Relaxed structures: P6/mmm SrPd5(10-10) on Pmmn CuTe(001)

4 cells of SrPd5(10-10) on 7 of CuTe(001), with [0001] along [120]; the film is strained by −2.0% and −3.9% in the plane and +3.5% along its normal. The learned potential PET-MAD placed the film on the substrate, for up to three pairs of terminations. DFT then relaxed up to 6 Å on each side of the interface, with the rest of the substrate held and the rest of the film rigid, and the same atoms of each slab alone.

The interface (28 Cu, 60 Pd, 12 Sr and 28 Te atoms), relaxed in r2SCAN+rVV10:
128
Lattice="3.1949 7.9688 0 -9.5846 3.9844 0 0 0 38.4" pbc="T T F"
Te -7.989 3.971 6.583
Te -4.795 3.971 6.583
Te -1.6 3.971 6.583
Te -7.989 7.956 6.583
Te -4.795 7.956 6.583
Te -1.6 7.956 6.583
Te 1.595 7.956 6.583
Cu -1.596 1.978 8.247
Cu -7.986 5.963 8.247
Cu -4.791 5.963 8.247
Cu -1.596 5.963 8.247
Cu 1.599 5.963 8.247
Cu -4.791 9.947 8.247
Cu -1.596 9.947 8.247
Cu -6.384 3.976 8.765
Cu -3.189 3.976 8.765
Cu 0.006 3.976 8.765
Cu -6.384 7.96 8.765
Cu -3.189 7.96 8.765
Cu 0.006 7.96 8.765
Cu -6.384 11.945 8.765
Te -3.198 1.985 10.419
Te -0.003 1.985 10.419
Te -6.393 5.969 10.419
Te -3.198 5.969 10.419
Te -0.003 5.969 10.419
Te -6.393 9.953 10.419
Te -3.198 9.953 10.419
Te -8.254 4.094 13.326
Te -4.385 7.806 13.25
Te -5.217 3.924 13.609
Te -1.945 3.716 13.743
Te -1.438 7.762 13.69
Te -7.684 8.034 13.807
Cu -3.864 10.078 14.336
Te 1.592 7.56 14.437
Cu -7.747 5.775 15.105
Cu -5.026 6.116 15.074
Cu -1.786 5.757 15.273
Cu -1.553 9.87 15.287
Cu -0.015 3.546 15.424
Cu -2.111 1.88 15.506
Cu -5.536 8.607 15.461
Cu -3.546 4.038 15.825
Cu -3.136 7.841 15.789
Cu -5.631 11.242 15.789
Cu 1.849 5.54 15.991
Cu -6.051 4.238 16.213
Cu -0.486 7.777 16.198
Te -0.066 1.486 17.114
Te -3.679 10.018 17.131
Te -6.633 6.873 17.168
Te -0.332 5.297 17.425
Te -3.543 5.929 17.623
Te -3.368 1.984 17.832
Te -6.933 10.136 18.673
Pd -5.742 5.113 18.837
Pd 0.087 7.489 18.819
Pd -1.08 3.153 18.968
Pd -5.366 2.599 19.512
Pd -4.532 9.282 19.469
Pd -0.606 0.534 19.721
Pd -1.861 5.66 19.706
Pd -6.613 7.659 19.773
Pd 0.68 5.022 20.119
Pd -7.647 3.845 20.267
Pd -4.197 6.79 20.302
Pd -2.915 1.707 20.425
Pd -8.589 6.321 20.694
Pd -1.987 8.198 20.7
Pd -3.76 4.222 20.887
Pd -6.639 10.18 21.201
Pd -4.53 2.218 22.442
Pd -9.227 4.422 22.448
Sr -6.063 5.303 22.445
Pd -2.707 6.226 22.414
Sr 0.36 7.252 22.416
Pd -7.66 8.095 22.425
Sr -1.208 3.317 22.465
Sr -4.293 9.178 22.553
Pd -6.803 10.213 23.949
Pd -3.644 4.247 23.979
Pd -1.988 8.2 24.114
Pd -8.413 6.24 24.176
Pd -0.819 0.751 24.869
Pd -3.215 1.749 24.861
Pd -5.611 2.743 24.869
Pd -8.008 3.741 24.861
Pd 0.779 4.735 24.869
Pd -1.618 5.733 24.861
Pd -4.014 6.728 24.869
Pd -6.41 7.725 24.861
Pd -1.223 3.245 25.676
Pd -6.016 5.237 25.676
Pd 0.374 7.229 25.676
Pd -4.418 9.221 25.676
Sr -3.616 4.25 27.248
Sr -8.408 6.243 27.248
Sr -2.018 8.235 27.248
Sr -6.811 10.227 27.248
Pd -2.019 1.252 27.259
Pd -6.811 3.244 27.259
Pd -0.422 5.236 27.259
Pd -5.214 7.229 27.259
Pd -1.221 3.245 28.83
Pd -6.014 5.237 28.83
Pd 0.376 7.229 28.83
Pd -4.416 9.222 28.83
Pd -0.821 0.755 29.661
Pd -3.218 1.751 29.658
Pd -5.613 2.748 29.661
Pd -8.01 3.743 29.658
Pd 0.776 4.74 29.661
Pd -1.621 5.736 29.658
Pd -4.016 6.732 29.661
Pd -6.413 7.728 29.658
Pd -3.619 4.243 30.471
Pd -8.411 6.235 30.471
Pd -2.022 8.227 30.471
Pd -6.814 10.219 30.471
Sr -1.221 3.25 31.962
Sr -6.013 5.242 31.962
Sr 0.377 7.234 31.962
Sr -4.416 9.226 31.962
Pd -4.414 2.252 32.06
Pd -9.206 4.245 32.06
Pd -2.816 6.237 32.06
Pd -7.609 8.229 32.06

The strained slab of P6/mmm SrPd5(10-10) alone (60 Pd and 12 Sr atoms), relaxed in r2SCAN+rVV10:
72
Lattice="3.1949 7.9688 0 -9.5846 3.9844 0 0 0 25.92" pbc="T T F"
Pd -1.227 3.12 6.635
Pd -6.013 5.11 6.648
Pd 0.376 7.102 6.648
Pd -4.422 9.097 6.637
Pd -0.834 0.638 7.346
Pd -3.212 1.622 7.344
Pd -5.63 2.622 7.346
Pd -8.004 3.613 7.344
Pd 0.761 4.613 7.344
Pd -1.613 5.604 7.346
Pd -4.027 6.614 7.344
Pd -6.405 7.597 7.346
Pd -3.624 4.117 8.022
Pd -8.409 6.106 8.034
Pd -2.019 8.098 8.031
Pd -6.819 10.093 8.02
Pd -4.418 2.125 9.711
Sr -1.225 3.125 9.701
Pd -9.213 4.112 9.711
Sr -6.013 5.115 9.707
Pd -2.823 6.106 9.711
Sr 0.376 7.107 9.706
Pd -7.613 8.103 9.711
Sr -4.419 9.101 9.701
Pd -3.62 4.115 11.326
Pd -8.414 6.108 11.32
Pd -2.024 8.1 11.322
Pd -6.815 10.092 11.328
Pd -0.822 0.627 12.119
Pd -3.219 1.625 12.111
Pd -5.614 2.619 12.119
Pd -8.011 3.617 12.111
Pd 0.775 4.611 12.119
Pd -1.621 5.609 12.111
Pd -4.017 6.604 12.119
Pd -6.413 7.601 12.111
Pd -1.227 3.121 12.926
Pd -6.019 5.113 12.926
Pd 0.371 7.105 12.926
Pd -4.422 9.097 12.926
Pd -2.023 1.128 14.509
Pd -6.815 3.12 14.509
Sr -3.619 4.126 14.498
Pd -0.425 5.112 14.509
Sr -8.411 6.119 14.498
Pd -5.218 7.104 14.509
Sr -2.022 8.111 14.498
Sr -6.814 10.103 14.498
Pd -1.225 3.121 16.08
Pd -6.017 5.113 16.08
Pd 0.372 7.106 16.08
Pd -4.42 9.098 16.08
Pd -0.825 0.631 16.91
Pd -3.221 1.627 16.908
Pd -5.617 2.623 16.91
Pd -8.014 3.619 16.908
Pd 0.773 4.616 16.91
Pd -1.624 5.612 16.908
Pd -4.019 6.608 16.91
Pd -6.416 7.604 16.908
Pd -3.622 4.119 17.72
Pd -8.415 6.111 17.72
Pd -2.025 8.103 17.72
Pd -6.817 10.095 17.72
Sr -1.224 3.126 19.212
Sr -6.016 5.118 19.212
Sr 0.373 7.11 19.212
Sr -4.419 9.102 19.212
Pd -4.417 2.128 19.31
Pd -9.209 4.121 19.31
Pd -2.82 6.113 19.31
Pd -7.612 8.105 19.31

The interface (28 Cu, 60 Pd, 12 Sr and 28 Te atoms), relaxed in r2SCAN+rVV10:
128
Lattice="3.1949 7.9688 0 -9.5846 3.9844 0 0 0 40.32" pbc="T T F"
Te -7.989 3.971 7.284
Te -4.795 3.971 7.284
Te -1.6 3.971 7.284
Te -7.989 7.956 7.284
Te -4.795 7.956 7.284
Te -1.6 7.956 7.284
Te 1.595 7.956 7.284
Cu -1.596 1.978 8.947
Cu -7.986 5.963 8.947
Cu -4.791 5.963 8.947
Cu -1.596 5.963 8.947
Cu 1.599 5.963 8.947
Cu -4.791 9.947 8.947
Cu -1.596 9.947 8.947
Cu -6.384 3.976 9.466
Cu -3.189 3.976 9.466
Cu 0.006 3.976 9.466
Cu -6.384 7.96 9.466
Cu -3.189 7.96 9.466
Cu 0.006 7.96 9.466
Cu -6.384 11.945 9.466
Te -3.198 1.985 11.119
Te -0.003 1.985 11.119
Te -6.393 5.969 11.119
Te -3.198 5.969 11.119
Te -0.003 5.969 11.119
Te -6.393 9.953 11.119
Te -3.198 9.953 11.119
Te -1.703 3.966 14.123
Te -4.783 3.963 14.204
Te 1.509 7.777 14.187
Te -4.645 8.179 14.191
Te -7.891 3.964 14.343
Te 1.535 3.979 14.283
Te -1.589 7.996 14.279
Cu -1.833 1.901 15.625
Cu -4.542 6.051 15.632
Cu -1.82 5.981 15.809
Cu -4.649 1.976 15.936
Cu -8.003 5.973 15.854
Cu 1.7 5.9 15.998
Cu -6.227 7.972 16.149
Cu -4.91 10.055 16.074
Cu -0.238 3.799 16.224
Cu 3.033 7.993 16.255
Cu -3.168 3.942 16.441
Cu -6.168 4.146 16.404
Cu 0.01 7.827 16.443
Cu -3.255 8.128 16.497
Te -0.184 5.65 17.912
Te -6.479 6.376 18.011
Te 0.148 1.707 18.091
Te -3.002 1.868 18.119
Te -3.337 6.021 18.054
Te -3.003 10.229 18.12
Te -6.496 10.017 18.359
Pd -7.312 7.994 20.133
Pd -9.191 3.995 20.179
Pd -4.439 2.011 20.325
Sr -1.136 3.341 20.504
Pd -2.712 5.999 20.503
Sr 0.518 7.273 20.536
Sr -4.315 8.646 20.544
Sr -5.894 4.736 20.587
Pd -8.338 6.017 21.855
Pd -6.667 9.973 21.925
Pd -3.521 3.999 22.173
Pd -1.893 7.977 22.172
Pd -7.889 3.523 22.703
Pd 0.891 4.528 22.656
Pd -6.334 7.448 22.746
Pd -0.687 0.518 22.751
Pd -3.079 1.525 22.762
Pd -5.514 2.478 22.832
Pd -1.508 5.505 22.879
Pd -3.912 6.485 22.899
Pd -1.056 2.995 23.633
Pd 0.524 6.988 23.649
Pd -4.379 9.009 23.639
Pd -5.922 4.986 23.693
Pd -1.904 1.02 25.2
Pd -6.734 3.002 25.212
Pd -0.255 4.976 25.207
Sr -8.302 5.991 25.189
Pd -5.153 7.018 25.222
Sr -1.915 7.993 25.247
Sr -6.708 9.99 25.205
Sr -3.496 3.993 25.253
Pd -1.113 3.007 26.812
Pd -5.905 4.999 26.812
Pd 0.485 6.992 26.812
Pd -4.308 8.984 26.812
Pd -0.71 0.516 27.621
Pd -3.106 1.51 27.63
Pd -5.502 2.508 27.621
Pd -7.898 3.503 27.63
Pd 0.887 4.5 27.621
Pd -1.508 5.495 27.63
Pd -3.905 6.492 27.621
Pd -6.301 7.487 27.63
Pd -3.51 4.003 28.415
Pd -8.303 5.996 28.415
Pd -1.913 7.988 28.415
Pd -6.705 9.98 28.415
Pd -4.305 2.011 30.004
Sr -1.115 3.009 30.032
Pd -9.098 4.003 30.004
Sr -5.907 5.001 30.032
Pd -2.708 5.995 30.004
Sr 0.482 6.993 30.032
Pd -7.5 7.987 30.004
Sr -4.31 8.985 30.032
Pd -3.507 4.003 31.687
Pd -8.299 5.995 31.687
Pd -1.909 7.987 31.687
Pd -6.702 9.979 31.687
Pd -0.722 0.52 32.388
Pd -3.097 1.508 32.383
Pd -5.514 2.513 32.388
Pd -7.889 3.5 32.383
Pd 0.875 4.505 32.388
Pd -1.499 5.492 32.383
Pd -3.917 6.497 32.388
Pd -6.292 7.484 32.383
Pd -1.113 3.006 33.111
Pd -5.906 4.998 33.111
Pd 0.484 6.991 33.111
Pd -4.308 8.983 33.111

The strained slab of P6/mmm SrPd5(10-10) alone (60 Pd and 12 Sr atoms), relaxed in r2SCAN+rVV10:
72
Lattice="3.1949 7.9688 0 -9.5846 3.9844 0 0 0 25.92" pbc="T T F"
Pd -4.304 2.014 6.581
Pd -9.1 3.997 6.583
Pd -2.707 5.986 6.581
Pd -7.497 7.989 6.583
Sr -1.111 3.006 6.696
Sr -5.902 4.994 6.699
Sr 0.493 6.987 6.698
Sr -4.307 8.981 6.697
Pd -3.505 4 8.2
Pd -8.3 5.993 8.188
Pd -1.908 7.984 8.184
Pd -6.698 9.976 8.202
Pd -0.705 0.512 8.997
Pd -3.104 1.506 8.986
Pd -5.498 2.5 8.995
Pd -7.894 3.505 8.989
Pd 0.891 4.495 8.995
Pd -1.506 5.497 8.989
Pd -3.9 6.491 8.992
Pd -6.301 7.483 8.991
Pd -1.112 3.005 9.847
Pd -5.896 4.993 9.85
Pd 0.49 6.987 9.85
Pd -4.307 8.982 9.847
Pd -1.909 1.012 11.407
Pd -6.701 3.003 11.407
Sr -3.503 4.002 11.421
Pd -0.312 4.996 11.407
Sr -8.296 5.994 11.415
Pd -5.102 6.988 11.407
Sr -1.907 7.987 11.415
Sr -6.699 9.979 11.421
Pd -1.11 3.003 13.008
Pd -5.902 4.995 13.008
Pd 0.488 6.987 13.008
Pd -4.304 8.98 13.008
Pd -0.707 0.512 13.817
Pd -3.103 1.506 13.826
Pd -5.499 2.504 13.817
Pd -7.895 3.498 13.826
Pd 0.891 4.496 13.817
Pd -1.505 5.491 13.826
Pd -3.902 6.488 13.817
Pd -6.297 7.483 13.826
Pd -3.507 3.999 14.611
Pd -8.299 5.991 14.611
Pd -1.91 7.984 14.611
Pd -6.702 9.976 14.611
Pd -4.302 2.006 16.199
Sr -1.112 3.004 16.227
Pd -9.094 3.998 16.199
Sr -5.904 4.997 16.227
Pd -2.705 5.991 16.199
Sr 0.486 6.989 16.227
Pd -7.497 7.983 16.199
Sr -4.307 8.981 16.227
Pd -3.503 3.999 17.882
Pd -8.296 5.991 17.882
Pd -1.906 7.983 17.882
Pd -6.698 9.975 17.882
Pd -0.719 0.516 18.584
Pd -3.094 1.503 18.579
Pd -5.511 2.508 18.584
Pd -7.886 3.495 18.579
Pd 0.878 4.501 18.584
Pd -1.496 5.488 18.579
Pd -3.914 6.493 18.584
Pd -6.288 7.48 18.579
Pd -1.11 3.002 19.306
Pd -5.903 4.994 19.306
Pd 0.487 6.986 19.306
Pd -4.305 8.979 19.306
